Relaxed structures: Pna21 ZnGeN2(010) on I4/mcm Ba3SiO5(110)

2 cells of ZnGeN2(010) on 1 of Ba3SiO5(110), with [10-1] along [1-11]; the film is strained by +3.3% and −1.1% in the plane and −0.8% along its normal. The learned potential PET-MAD placed the film on the substrate, for up to three pairs of terminations. DFT then relaxed up to 6 Å on each side of the interface, with the rest of the substrate held and the rest of the film rigid, and the same atoms of each slab alone.

The interface (24 Ba, 24 Ge, 48 N, 40 O, 8 Si and 24 Zn atoms), relaxed in r2SCAN+rVV10:
168
Lattice="7.6082 0 0 -0.6962 7.5763 0 0 0 53.76" pbc="T T F"
Ba 1.722 1.895 7.258
O 6.518 4.481 7.675
O 3.862 6.892 7.673
Si 3.742 0.054 8.842
O 3.803 1.718 8.803
O 7.258 2.069 8.798
Si -0.288 3.734 8.847
O 1.365 3.944 8.811
Ba 4.003 4.388 8.811
Ba 6.361 6.976 8.806
O 1.393 7.417 8.798
O 3.689 7.037 10.248
O 6.668 4.319 10.252
Ba 1.728 1.893 10.816
Ba 5.532 1.896 11.434
O 3.5 3.836 11.397
Ba 1.38 5.682 11.431
O 6.867 7.53 11.395
Ba 5.183 5.685 12.147
O 3.077 0.663 12.738
O 0.379 3.125 12.738
Si 3.804 0 14.052
O 5.416 0.307 14.052
Ba 0.471 0.517 14.052
Ba 2.984 3.271 14.052
O 5.648 3.481 14.052
Si -0.348 3.788 14.052
O -0.19 5.422 14.052
O 2.949 5.943 14.052
O 3.077 0.663 15.365
O 0.379 3.125 15.365
Ba 5.184 5.682 15.916
O 0 0 16.616
Ba 5.532 1.894 16.616
O 3.456 3.788 16.616
Ba 1.38 5.682 16.616
Ba 1.728 1.894 17.315
O 6.533 4.451 17.866
O 3.835 6.913 17.866
Si 3.804 0 19.179
O 3.963 1.633 19.179
O 7.101 2.155 19.179
Si -0.348 3.788 19.179
O 1.264 4.096 19.179
Ba 3.927 4.305 19.179
Ba 6.44 7.059 19.179
O 1.496 7.269 19.179
O 6.533 4.451 20.493
O 3.835 6.913 20.493
Ba 1.728 1.894 21.044
O 0.044 0.046 21.795
Ba 5.529 1.898 21.753
O 3.425 3.735 21.775
Ba 1.389 5.676 21.755
Ba 5.187 5.678 22.428
O 0.373 3.139 23.037
O 3.044 0.684 23.093
O 5.481 0.259 24.192
O 5.581 3.548 24.232
O -0.249 5.496 24.233
O 3.028 5.87 24.162
Si 7.194 3.861 24.279
Si 3.178 7.502 24.288
Ba 0.51 0.563 24.379
Ba 2.935 3.195 24.4
O 3.295 0.425 25.72
O 0.223 3.292 25.657
Ba 5.128 5.685 26.281
Ba 5.628 1.911 26.606
Ba 1.398 5.597 26.599
O 3.324 3.952 27.033
O 6.524 7.57 27.116
Ge 3.731 3.737 28.817
Ge -0.427 7.551 28.83
N 1.377 1.419 28.934
N 4.609 2.156 28.861
N 4.862 5.209 28.938
N 0.435 5.945 28.856
Zn 3.236 0.844 29.124
Zn 6.738 4.609 29.235
N 2.522 3.86 30.247
N 6.68 0.071 30.278
Zn 5.746 1.859 30.437
Ge 1.257 2.496 30.409
Zn 1.601 5.657 30.425
Ge 4.717 6.303 30.427
N 7.172 3.284 30.601
N 3.018 7.09 30.553
N 1.647 1.436 31.935
N 5.097 5.216 31.931
Ge 3.334 0.616 32.05
Zn 3.644 3.774 31.997
Zn -0.499 7.57 32.004
N 4.616 1.957 32.139
Ge 6.793 4.404 32.076
N 0.467 5.745 32.138
N 2.773 7.111 33.541
Ge 5.699 1.92 33.637
Zn 1.219 2.53 33.607
N 6.923 3.318 33.557
Ge 1.551 5.711 33.636
Zn 4.672 6.321 33.607
N 6.666 0.311 33.713
N 2.514 4.099 33.713
N 4.59 2.206 35.112
N 0.438 5.994 35.112
Ge 0.167 0.032 35.2
Zn 3.291 0.642 35.222
Ge 3.623 3.82 35.2
Zn 6.747 4.431 35.222
N 1.388 1.435 35.298
N 4.844 5.223 35.298
N 6.697 0.059 36.71
N 2.545 3.847 36.71
Zn 5.732 1.877 36.789
Ge 1.26 2.502 36.81
Zn 1.58 5.665 36.789
Ge 4.716 6.29 36.81
N 7.173 3.316 36.898
N 3.021 7.104 36.898
N 1.642 1.422 38.296
N 5.098 5.21 38.296
Ge 3.336 0.608 38.385
Zn 3.657 3.772 38.405
Ge 6.792 4.396 38.385
Zn -0.495 7.56 38.405
N 4.622 1.953 38.484
N 0.47 5.741 38.484
N 6.92 3.328 39.896
N 2.768 7.116 39.896
Ge 5.7 1.926 39.994
Zn 1.215 2.536 39.971
Ge 1.548 5.714 39.994
Zn 4.671 6.324 39.971
N 6.666 0.311 40.082
N 2.514 4.099 40.082
N 4.59 2.206 41.48
N 0.438 5.994 41.48
Ge 0.167 0.032 41.568
Zn 3.291 0.642 41.59
Ge 3.623 3.82 41.568
Zn 6.747 4.431 41.59
N 1.388 1.435 41.666
N 4.844 5.223 41.666
N 6.708 0.062 43.086
Zn 5.74 1.88 43.11
N 2.556 3.85 43.086
Zn 1.588 5.668 43.11
Ge 1.269 2.509 43.165
Ge 4.725 6.297 43.165
N 7.177 3.325 43.255
N 3.025 7.113 43.255
N 1.646 1.423 44.665
N 5.102 5.211 44.665
Ge 3.322 0.604 44.764
Zn 3.695 3.76 44.844
Ge 6.778 4.392 44.764
Zn -0.457 7.548 44.844
N 4.595 1.958 44.87
N 0.443 5.747 44.87
Ge 5.984 1.781 46.047
Ge 1.832 5.569 46.047
Zn 1.221 2.708 46.182
N 6.936 3.276 46.219
Zn 4.677 6.496 46.182
N 2.784 7.064 46.219
N 6.701 0.245 46.481
N 2.549 4.033 46.481

The strained slab of Pna21 ZnGeN2(010) alone (24 Ge, 48 N and 24 Zn atoms), relaxed in r2SCAN+rVV10:
96
Lattice="7.6082 0 0 -0.6962 7.5763 0 0 0 32" pbc="T T F"
N 4.647 2.136 7.115
N 0.495 5.924 7.115
Zn 3.317 0.802 7.41
N 1.42 1.376 7.385
Zn 6.773 4.591 7.41
N 4.877 5.164 7.385
Ge 3.916 3.673 7.535
Ge -0.237 7.461 7.535
N 6.686 0.061 8.737
N 2.534 3.849 8.737
Zn 5.779 1.861 8.753
Ge 1.259 2.494 8.834
Zn 1.627 5.649 8.753
Ge 4.714 6.282 8.834
N 7.185 3.307 8.937
N 3.033 7.096 8.937
N 1.653 1.427 10.35
N 5.109 5.215 10.349
Ge 3.351 0.612 10.43
Ge 6.807 4.401 10.43
N 4.639 1.953 10.512
Zn 3.672 3.772 10.477
N 0.487 5.742 10.512
Zn -0.48 7.561 10.477
N 6.933 3.325 11.935
N 2.781 7.114 11.935
Ge 5.708 1.926 12.024
Zn 1.222 2.534 12.01
Ge 1.556 5.715 12.024
Zn 4.678 6.322 12.01
N 6.673 0.311 12.115
N 2.521 4.099 12.115
N 4.597 2.206 13.514
N 0.445 5.994 13.514
Ge 0.174 0.032 13.602
Zn 3.298 0.643 13.623
Ge 3.63 3.82 13.602
Zn 6.754 4.431 13.623
N 1.395 1.435 13.7
N 4.851 5.223 13.7
N 6.704 0.059 15.111
N 2.552 3.848 15.111
Zn 5.739 1.877 15.191
Ge 1.267 2.502 15.211
Zn 1.587 5.665 15.191
Ge 4.723 6.29 15.211
N 7.18 3.316 15.3
N 3.027 7.104 15.3
N 1.649 1.422 16.698
N 5.105 5.21 16.698
Ge 3.343 0.608 16.787
Zn 3.664 3.772 16.807
Ge 6.799 4.396 16.787
Zn -0.488 7.56 16.807
N 4.629 1.953 16.886
N 0.477 5.741 16.886
N 6.927 3.328 18.298
N 2.775 7.116 18.298
Ge 5.707 1.926 18.395
Zn 1.222 2.537 18.373
Ge 1.555 5.714 18.395
Zn 4.678 6.325 18.373
N 6.673 0.311 18.483
N 2.521 4.099 18.483
N 4.597 2.206 19.882
N 0.445 5.994 19.882
Ge 0.174 0.032 19.97
Zn 3.298 0.643 19.992
Ge 3.63 3.82 19.97
Zn 6.754 4.431 19.992
N 1.395 1.435 20.068
N 4.851 5.223 20.068
N 6.715 0.062 21.488
Zn 5.747 1.88 21.512
N 2.563 3.85 21.488
Zn 1.595 5.668 21.512
Ge 1.276 2.509 21.567
Ge 4.732 6.297 21.567
N 7.184 3.325 21.657
N 3.032 7.113 21.657
N 1.653 1.423 23.067
N 5.109 5.212 23.067
Ge 3.329 0.604 23.165
Zn 3.702 3.76 23.246
Ge 6.785 4.393 23.165
Zn -0.45 7.548 23.246
N 4.602 1.959 23.272
N 0.45 5.747 23.272
Ge 5.991 1.781 24.449
Ge 1.839 5.57 24.449
Zn 1.228 2.708 24.583
N 6.943 3.276 24.62
Zn 4.684 6.496 24.583
N 2.791 7.065 24.62
N 6.708 0.245 24.883
N 2.556 4.033 24.883

The interface (24 Ba, 24 Ge, 48 N, 40 O, 8 Si and 24 Zn atoms), relaxed in r2SCAN+rVV10:
168
Lattice="7.6082 0 0 -0.6962 7.5763 0 0 0 53.76" pbc="T T F"
Ba 1.722 1.895 7.28
O 6.518 4.481 7.696
O 3.862 6.892 7.695
O 3.803 1.718 8.825
O 7.258 2.069 8.82
O 1.365 3.944 8.833
Ba 4.003 4.388 8.833
Ba 6.361 6.976 8.827
O 1.393 7.417 8.819
Si 3.742 0.054 8.864
Si -0.288 3.734 8.869
O 6.668 4.319 10.273
O 3.689 7.037 10.27
Ba 1.728 1.893 10.837
O 3.5 3.836 11.418
O 6.867 7.53 11.416
Ba 5.532 1.896 11.456
Ba 1.38 5.682 11.453
Ba 5.183 5.685 12.169
O 3.077 0.663 12.759
O 0.379 3.125 12.759
Si 3.804 0 14.073
O 5.416 0.307 14.073
Ba 0.471 0.517 14.073
Ba 2.984 3.271 14.073
O 5.648 3.481 14.073
Si -0.348 3.788 14.073
O -0.19 5.422 14.073
O 2.949 5.943 14.073
O 3.077 0.663 15.387
O 0.379 3.125 15.387
Ba 5.184 5.682 15.937
O 0 0 16.637
Ba 5.532 1.894 16.637
O 3.456 3.788 16.637
Ba 1.38 5.682 16.637
Ba 1.728 1.894 17.337
O 6.533 4.451 17.887
O 3.835 6.913 17.887
Si 3.804 0 19.201
O 3.963 1.633 19.201
O 7.101 2.155 19.201
Si -0.348 3.788 19.201
O 1.264 4.096 19.201
Ba 3.927 4.305 19.201
Ba 6.44 7.059 19.201
O 1.496 7.269 19.201
O 6.533 4.451 20.515
O 3.835 6.913 20.515
Ba 1.728 1.894 21.065
O 0.025 0.053 21.811
Ba 5.518 1.895 21.775
O 3.4 3.754 21.795
Ba 1.381 5.673 21.774
Ba 5.168 5.677 22.445
O 3.073 0.647 23.059
O 0.416 3.076 23.131
O 5.479 0.254 24.249
O 5.574 3.523 24.176
O -0.238 5.48 24.177
Si 7.182 3.851 24.305
O 2.998 5.874 24.264
Si 3.171 7.509 24.299
Ba 0.5 0.557 24.384
Ba 2.898 3.202 24.445
O 3.251 0.514 25.681
O 0.104 3.369 25.759
Ba 5.206 5.597 26.22
Ba 5.449 1.877 26.639
Ba 1.376 5.813 26.666
O 3.573 3.651 27.042
O 6.86 7.25 27.102
N 1.432 1.57 28.695
N 4.819 5.413 28.744
Ge 0.124 0.365 28.797
Ge 3.54 4.131 28.809
N 5.986 1.045 29.014
N 1.821 4.827 29.008
Zn 0.685 3.241 29.126
Zn 4.121 7.097 29.249
N 3.914 2.95 30.236
N -0.245 6.732 30.24
Zn 2.478 1.508 30.356
Ge 5.6 2.164 30.434
Zn 5.946 5.304 30.381
Ge 1.432 5.938 30.438
N 6.889 3.502 30.535
N 2.713 7.282 30.584
Zn 0.018 0.282 31.962
N 5.713 1.095 31.956
Zn 3.469 4.072 31.968
N 1.563 4.876 31.958
N 1.316 1.854 32.11
Ge 0.352 3.466 32.066
N 4.77 5.645 32.114
Ge 3.804 7.26 32.095
N 6.833 3.757 33.526
N 2.675 7.546 33.544
Ge 2.414 1.586 33.597
Zn 5.536 2.196 33.635
Ge 5.875 5.371 33.598
Zn 1.38 5.98 33.635
N 3.637 2.988 33.694
N -0.515 6.776 33.694
N 1.339 1.613 35.105
N 4.795 5.401 35.105
Ge 0.053 0.268 35.205
Zn 0.374 3.43 35.185
Ge 3.509 4.056 35.205
Zn 3.83 7.219 35.185
N 5.966 1.081 35.294
N 1.814 4.87 35.294
N 3.891 2.975 36.692
N -0.261 6.763 36.692
Zn 2.451 1.537 36.801
Ge 5.585 2.161 36.781
Zn 5.907 5.325 36.801
Ge 1.433 5.949 36.781
N 6.871 3.506 36.88
N 2.719 7.294 36.88
N 5.714 1.093 38.292
N 1.562 4.881 38.292
Zn 0.008 0.302 38.367
Ge 0.341 3.48 38.389
Zn 3.464 4.09 38.367
Ge 3.797 7.268 38.389
N 1.307 1.864 38.477
N 4.763 5.652 38.477
N 6.839 3.759 39.876
N 2.687 7.547 39.876
Ge 2.417 1.585 39.964
Zn 5.541 2.196 39.986
Ge 5.873 5.373 39.964
Zn 1.389 5.984 39.986
N 3.637 2.988 40.062
N -0.515 6.776 40.062
N 1.339 1.613 41.474
N 4.795 5.401 41.474
Ge 0.053 0.268 41.574
Zn 0.374 3.43 41.553
Ge 3.509 4.056 41.574
Zn 3.83 7.219 41.553
N 5.966 1.081 41.662
N 1.814 4.87 41.662
Zn 2.468 1.531 43.123
Ge 5.586 2.171 43.13
N 3.886 2.987 43.068
Zn 5.924 5.319 43.123
Ge 1.434 5.959 43.13
N -0.266 6.775 43.068
N 6.885 3.504 43.242
N 2.732 7.292 43.242
N 5.705 1.113 44.664
N 1.552 4.902 44.664
Zn -0.031 0.34 44.811
Ge 0.35 3.487 44.774
Zn 3.425 4.128 44.811
Ge 3.806 7.275 44.774
N 1.271 1.86 44.875
N 4.727 5.648 44.875
Ge 2.668 1.631 46.048
Ge 6.124 5.419 46.048
Zn 5.409 2.456 46.14
Zn 1.257 6.245 46.14
N 6.812 3.755 46.207
N 2.659 7.543 46.207
N 3.613 3.03 46.463
N -0.54 6.818 46.463

The strained slab of Pna21 ZnGeN2(010) alone (24 Ge, 48 N and 24 Zn atoms), relaxed in r2SCAN+rVV10:
96
Lattice="7.6082 0 0 -0.6962 7.5763 0 0 0 32" pbc="T T F"
N 1.368 1.601 7.127
N 4.824 5.389 7.127
N 5.952 1.054 7.393
Zn 0.61 3.336 7.428
N 1.8 4.842 7.393
Zn 4.066 7.124 7.428
Ge 0.067 0.517 7.526
Ge 3.523 4.305 7.526
N 3.877 2.945 8.727
N -0.275 6.733 8.727
Zn 2.48 1.507 8.765
Ge 5.577 2.17 8.817
Zn 5.936 5.295 8.765
Ge 1.425 5.958 8.817
N 6.87 3.501 8.933
N 2.718 7.289 8.933
N 5.695 1.105 10.356
N 1.542 4.893 10.356
Zn -0.019 0.312 10.452
N 1.3 1.86 10.52
Ge 0.335 3.477 10.456
Zn 3.437 4.1 10.452
N 4.756 5.648 10.52
Ge 3.791 7.265 10.456
N 6.823 3.756 11.932
N 2.671 7.545 11.932
Ge 2.403 1.579 12.004
Zn 5.525 2.194 12.04
Ge 5.859 5.367 12.004
Zn 1.373 5.982 12.04
N 3.625 2.984 12.109
N -0.527 6.772 12.109
N 1.326 1.609 13.52
N 4.782 5.397 13.52
Ge 0.041 0.264 13.62
Zn 0.361 3.427 13.6
Ge 3.497 4.052 13.62
Zn 3.817 7.215 13.6
N 5.954 1.078 13.708
N 1.802 4.866 13.708
N 3.879 2.971 15.106
N -0.273 6.76 15.106
Zn 2.439 1.533 15.215
Ge 5.573 2.158 15.195
Zn 5.895 5.321 15.215
Ge 1.421 5.946 15.195
N 6.859 3.502 15.294
N 2.707 7.29 15.294
N 5.701 1.089 16.706
N 1.549 4.877 16.706
Zn -0.004 0.298 16.782
Ge 0.329 3.476 16.804
Zn 3.452 4.086 16.782
Ge 3.785 7.264 16.804
N 1.295 1.861 16.892
N 4.751 5.649 16.892
N 6.827 3.756 18.291
N 2.675 7.544 18.291
Ge 2.405 1.581 18.379
Zn 5.529 2.192 18.4
Ge 5.861 5.37 18.379
Zn 1.376 5.98 18.4
N 3.625 2.984 18.477
N -0.527 6.772 18.477
N 1.326 1.609 19.888
N 4.782 5.397 19.888
Ge 0.041 0.264 19.988
Zn 0.361 3.427 19.968
Ge 3.497 4.052 19.988
Zn 3.817 7.215 19.968
N 5.954 1.078 20.076
N 1.802 4.866 20.076
Zn 2.455 1.527 21.538
Ge 5.574 2.167 21.545
N 3.874 2.983 21.483
Zn 5.911 5.315 21.538
Ge 1.421 5.955 21.545
N -0.278 6.771 21.483
N 6.872 3.5 21.656
N 2.72 7.288 21.656
N 5.692 1.11 23.079
N 1.54 4.898 23.079
Zn 7.564 0.336 23.225
Ge 0.338 3.483 23.189
Zn 3.412 4.124 23.225
Ge 3.794 7.271 23.189
N 1.259 1.856 23.289
N 4.715 5.644 23.289
Ge 2.656 1.627 24.463
Ge 6.112 5.416 24.463
Zn 5.397 2.453 24.555
N 6.799 3.751 24.622
Zn 1.244 6.241 24.555
N 2.647 7.539 24.622
N 3.6 3.026 24.877
N -0.552 6.814 24.877

The interface (24 Ba, 24 Ge, 48 N, 40 O, 8 Si and 24 Zn atoms), relaxed in r2SCAN+rVV10:
168
Lattice="7.6082 0 0 -0.6962 7.5763 0 0 0 51.84" pbc="T T F"
O 0.164 0.167 6.662
O 3.296 3.608 6.661
Ba 5.532 1.893 6.821
Ba 1.382 5.68 6.822
Ba 1.726 1.891 7.352
O 6.818 4.181 7.655
O 3.543 7.176 7.654
Ba 3.96 4.34 9.044
Ba 6.409 7.023 9.046
Si 3.744 0.053 9.143
Si -0.29 3.731 9.144
O 3.945 1.676 9.258
O 7.125 2.106 9.257
O 1.308 4.08 9.255
O 1.449 7.285 9.258
O 6.48 4.493 10.316
O 3.884 6.863 10.314
Ba 1.728 1.894 11.037
O 0 0 11.7
Ba 5.532 1.894 11.7
O 3.456 3.788 11.7
Ba 1.38 5.682 11.7
Ba 5.184 5.682 12.399
O 3.077 0.663 12.95
O 0.379 3.125 12.95
Si 3.804 0 14.263
O 5.416 0.307 14.263
Ba 0.471 0.517 14.263
Ba 2.984 3.271 14.263
O 5.648 3.481 14.263
Si -0.348 3.788 14.263
O -0.19 5.422 14.263
O 2.949 5.943 14.263
O 3.077 0.663 15.577
O 0.379 3.125 15.577
Ba 5.184 5.682 16.128
O 0 0 16.827
Ba 5.532 1.894 16.827
O 3.456 3.788 16.827
Ba 1.38 5.682 16.827
Ba 1.728 1.894 17.527
O 6.533 4.451 18.078
O 3.835 6.913 18.078
Si 3.804 0 19.391
O 3.963 1.633 19.391
O 7.101 2.155 19.391
Si -0.348 3.788 19.391
O 1.264 4.096 19.391
Ba 3.927 4.305 19.391
Ba 6.44 7.059 19.391
O 1.496 7.269 19.391
O 6.533 4.451 20.705
O 3.835 6.913 20.705
Ba 1.687 1.947 21.358
Ba 5.521 1.842 21.825
O 7.552 0.108 21.96
O 3.55 3.606 22.139
Ba 1.373 5.733 22.074
Ba 5.268 5.681 22.609
O 2.761 0.582 23.306
O -0.213 3.201 23.407
O 3.176 5.832 24.216
O -0.295 5.673 24.379
Si 2.92 7.407 24.479
O 5.097 0.545 24.559
Ba 0.346 0.914 24.71
Ba 3.582 3.071 24.849
Si -0.116 4.109 24.768
O 1.226 3.636 25.562
O 6.11 3.736 25.72
O 2.624 0.122 25.8
Ba 5.347 6.181 26.257
N 7.41 1.893 27.464
Zn 1.762 4.422 27.461
N 3.193 5.743 27.509
Ge 6.596 3.488 27.601
Ge 2.374 7.357 27.577
N 4.124 1.28 27.695
N -0.112 5.074 27.686
Zn 5.972 0.848 28.065
N 5.272 3.675 28.942
N 1.117 7.46 28.968
Zn 0.92 1.693 29.086
Ge 3.939 2.374 29.143
N 2.264 3.194 29.202
Zn 4.261 5.454 29.162
Ge -0.166 6.124 29.169
N 5.719 6.91 29.296
N 4.351 1.286 30.66
Zn 6.366 3.609 30.717
Ge 1.888 4.239 30.714
N 0.199 5.056 30.665
Zn 2.218 7.41 30.719
Ge 6.043 0.453 30.786
N 7.343 1.786 30.82
N 3.174 5.581 30.846
N 2.023 3.169 32.228
Ge 0.807 1.766 32.33
Zn 3.917 2.381 32.32
Ge 4.256 5.544 32.341
Zn -0.221 6.161 32.321
N 5.481 6.943 32.264
N 1.769 0.15 32.416
N 5.225 3.938 32.416
N 7.301 2.045 33.815
N 3.149 5.833 33.815
Zn 6.003 0.481 33.925
Ge 6.335 3.659 33.903
Zn 1.851 4.269 33.925
Ge 2.183 7.447 33.903
N 4.099 1.273 34.001
N -0.053 5.061 34.001
N 5.257 3.686 35.412
N 1.105 7.474 35.412
Zn 0.836 1.716 35.492
Ge 3.971 2.341 35.512
Zn 4.291 5.504 35.492
Ge -0.181 6.129 35.512
N 2.276 3.155 35.6
N 5.732 6.943 35.6
N 4.353 1.26 36.999
N 0.201 5.049 36.999
Ge 6.047 0.447 37.088
Zn 6.369 3.61 37.108
Ge 1.895 4.235 37.088
Zn 2.217 7.399 37.108
N 7.333 1.792 37.187
N 3.181 5.58 37.187
N 2.024 3.167 38.599
N 5.48 6.955 38.599
Ge 0.803 1.765 38.697
Zn 3.926 2.375 38.674
Ge 4.259 5.553 38.697
Zn -0.226 6.163 38.674
N 1.769 0.15 38.784
N 5.225 3.938 38.784
N 7.301 2.045 40.183
N 3.149 5.833 40.183
Zn 6.003 0.481 40.293
Ge 6.335 3.659 40.271
Zn 1.851 4.269 40.293
Ge 2.183 7.447 40.271
N 4.099 1.273 40.369
N -0.053 5.061 40.369
Zn 0.843 1.719 41.813
N 5.267 3.689 41.788
Zn 4.299 5.507 41.813
N 1.115 7.477 41.788
Ge 3.98 2.348 41.868
Ge -0.172 6.136 41.868
N 2.28 3.163 41.958
N 5.736 6.952 41.958
N 4.357 1.262 43.368
N 0.205 5.05 43.368
Ge 6.033 0.443 43.466
Zn 6.406 3.599 43.547
Ge 1.881 4.231 43.466
Zn 2.254 7.387 43.547
N 7.307 1.797 43.573
N 3.154 5.585 43.573
Ge 1.087 1.62 44.75
Ge 4.543 5.408 44.75
Zn 3.933 2.547 44.884
N 2.039 3.115 44.921
Zn -0.22 6.335 44.884
N 5.495 6.903 44.921
N 1.804 0.084 45.184
N 5.26 3.872 45.184
